Relaxed point defects in Ni2VAl (Fm-3m)

Each is one defect in a periodic cell, named by the atoms that it adds and removes. Nearby atoms may have rearranged, and its site needn't be the most stable one. Unless it was free, the lattice is the bulk crystal's, which may come from another functional.

One Ni vacancy (Al16Ni31V16), relaxed in PBEsol:
63
Lattice="-5.7316 5.7316 -5.7316 5.7316 5.7316 -5.7316 5.7316 -5.7316 -5.7316" pbc="T T T"
V 5.727 2.879 -14.324
V 2.879 5.727 -14.324
Ni 4.309 1.445 -12.906
Ni 1.445 4.309 -12.906
Ni 4.275 4.275 -12.872
Al 8.593 0.001 -11.462
Al 5.736 2.865 -11.462
Al 2.865 5.736 -11.462
V 5.727 5.727 -11.477
Al 0.001 8.593 -11.462
V 0.045 0.045 -11.419
Al 2.844 0.022 -11.441
Al 0.022 2.844 -11.441
V 2.821 2.821 -11.419
Ni 4.309 -1.443 -10.018
Ni 4.316 1.433 -10.03
Ni 7.164 1.433 -10.03
Ni 10.013 1.433 -10.03
Ni -1.443 4.309 -10.018
Ni 1.433 4.316 -10.03
Ni 4.309 4.309 -10.042
Ni 1.433 7.164 -10.03
Ni 1.433 10.013 -10.03
V 5.727 -2.861 -8.584
Al 0.022 0.022 -8.619
V 2.821 0.045 -8.642
Al 5.736 0.001 -8.599
V 0.045 2.821 -8.642
Al 2.844 2.844 -8.619
V 5.718 2.871 -8.592
Al 8.593 2.865 -8.599
V -2.861 5.727 -8.584
Al 0.001 5.736 -8.599
V 2.871 5.718 -8.592
Al 2.865 8.593 -8.599
Ni 1.445 -1.443 -7.155
Ni 4.275 -1.409 -7.189
Ni -1.443 1.445 -7.155
Ni 4.309 1.421 -7.155
Ni 7.164 1.433 -7.164
Ni -1.409 4.275 -7.189
Ni 1.421 4.309 -7.155
Ni 7.153 4.289 -7.174
Ni 1.433 7.164 -7.164
Ni 4.289 7.153 -7.174
Ni 1.433 1.433 -7.148
Ni 4.323 4.323 -7.14
V 2.879 -2.861 -5.737
Al 2.865 0.001 -5.728
V 5.727 -0.013 -5.737
V -2.861 2.879 -5.737
Al 0.001 2.865 -5.728
V 2.871 2.871 -5.745
V -0.013 5.727 -5.737
Ni 1.433 -1.433 -4.299
Ni -1.433 1.433 -4.299
Ni 1.433 1.433 -4.299
Ni 4.299 1.433 -4.299
Ni 1.433 4.299 -4.299
Ni 4.289 4.289 -4.31
Al 0.001 0.001 -2.87
Al 2.865 2.865 -2.87
Ni 1.433 1.433 -1.45

One V vacancy (Al16Ni32V15), relaxed in PBEsol:
63
Lattice="-5.7316 5.7316 -5.7316 5.7316 5.7316 -5.7316 5.7316 -5.7316 -5.7316" pbc="T T T"
Ni 4.339 4.339 -12.936
V 2.878 2.878 -11.463
Al 5.732 2.866 -11.463
Al 2.866 5.732 -11.463
Ni 4.259 1.393 -10.07
Ni 7.204 1.393 -10.07
Ni 1.393 4.259 -10.07
Ni 1.393 7.204 -10.07
Ni 4.339 4.339 -9.991
Ni 1.527 1.527 -9.937
Al 0 0 -8.736
V 2.878 0 -8.585
Al 5.732 0 -8.597
V 8.585 0 -8.585
V 0 2.878 -8.585
Al 2.866 2.866 -8.597
V 5.732 2.854 -8.609
Al 0 5.732 -8.597
V 2.854 5.732 -8.609
V 0 8.585 -8.585
Ni 4.205 4.205 -7.258
Ni 1.393 -1.393 -7.204
Ni -1.393 1.393 -7.204
Ni 1.393 1.393 -7.204
Ni 4.339 -1.472 -7.125
Ni 7.125 -1.472 -7.125
Ni 4.339 1.472 -7.125
Ni 7.125 1.472 -7.125
Ni -1.472 4.339 -7.125
Ni 1.472 4.339 -7.125
Ni -1.472 7.125 -7.125
Ni 1.472 7.125 -7.125
Al 5.732 -3.005 -5.732
V 2.854 -2.854 -5.732
V 0 0 -5.732
Al 2.866 0 -5.732
V 5.732 0 -5.732
V -2.854 2.854 -5.732
Al 0 2.866 -5.732
V 2.854 2.854 -5.732
Al 5.732 3.005 -5.732
Al -3.005 5.732 -5.732
V 0 5.732 -5.732
Al 3.005 5.732 -5.732
Ni 4.339 -1.472 -4.339
Ni 1.393 -1.393 -4.259
Ni -1.393 1.393 -4.259
Ni 1.393 1.393 -4.259
Ni 4.339 1.472 -4.339
Ni -1.472 4.339 -4.339
Ni 1.472 4.339 -4.339
Ni 4.205 -4.205 -4.205
Ni -4.205 4.205 -4.205
Ni 4.205 4.205 -4.205
Al 2.866 -2.866 -2.866
V 2.878 0 -2.878
Al -2.866 2.866 -2.866
V 0 2.878 -2.878
Al 2.866 2.866 -2.866
Al 0 0 -2.727
Ni 1.527 -1.527 -1.527
Ni -1.527 1.527 -1.527
Ni 1.527 1.527 -1.527

One Al vacancy (Al15Ni32V16), relaxed in PBEsol:
63
Lattice="-5.7316 5.7316 -5.7316 5.7316 5.7316 -5.7316 5.7316 -5.7316 -5.7316" pbc="T T T"
Ni 4.32 4.321 -15.776
Ni 4.356 4.358 -13.02
Ni 7.142 4.313 -12.875
Ni 4.312 7.143 -12.875
Ni 7.106 1.557 -12.839
Ni 1.556 7.107 -12.839
V 2.865 2.867 -11.523
V 0.048 0.049 -11.415
Al 2.781 0.078 -11.386
Al 0.077 2.782 -11.386
Al 5.654 2.951 -11.386
Al 2.95 5.655 -11.386
V 5.683 5.684 -11.415
Ni 4.376 1.356 -10.109
Ni 7.15 1.412 -10.053
Ni 9.907 1.375 -10.089
Ni 1.355 4.377 -10.109
Ni 1.411 7.151 -10.053
Ni 1.374 9.908 -10.089
Ni 7.106 -1.374 -9.908
Ni -1.375 7.107 -9.908
Ni 1.93 1.931 -9.534
Ni 3.801 3.802 -9.534
Al 0.077 0.078 -8.682
Al 5.654 5.655 -8.682
V 2.865 -0.059 -8.598
V 8.597 0.001 -8.598
V -0.06 2.867 -8.598
V 5.791 2.867 -8.598
V 2.865 5.792 -8.598
V 0 8.598 -8.598
Al 5.654 0.078 -8.514
Al 0.077 5.655 -8.514
Ni 3.801 1.931 -7.662
Ni 1.93 3.802 -7.662
Ni 7.142 -1.41 -7.151
Ni -1.411 7.143 -7.151
Ni 4.32 -4.312 -7.143
Ni 4.356 -1.555 -7.107
Ni 1.355 1.356 -7.087
Ni -4.313 4.321 -7.143
Ni -1.557 4.358 -7.107
Ni 4.376 4.377 -7.087
V 5.683 0.049 -5.781
Al 2.95 0.078 -5.81
Al 5.654 2.782 -5.81
Al 0.077 2.951 -5.81
V 0.048 5.684 -5.781
Al 2.781 5.655 -5.81
V 2.865 -2.865 -5.732
V -2.866 2.867 -5.732
V 2.865 2.867 -5.673
Ni 1.556 -1.374 -4.358
Ni -1.375 1.557 -4.358
Ni 4.312 -1.41 -4.321
Ni 1.411 1.412 -4.313
Ni -1.411 4.313 -4.321
Al 2.865 -2.865 -2.867
V 2.865 0.001 -2.867
Al -2.866 2.867 -2.867
V 0 2.867 -2.867
Al 2.865 2.867 -2.867
Ni 1.374 1.375 -1.557
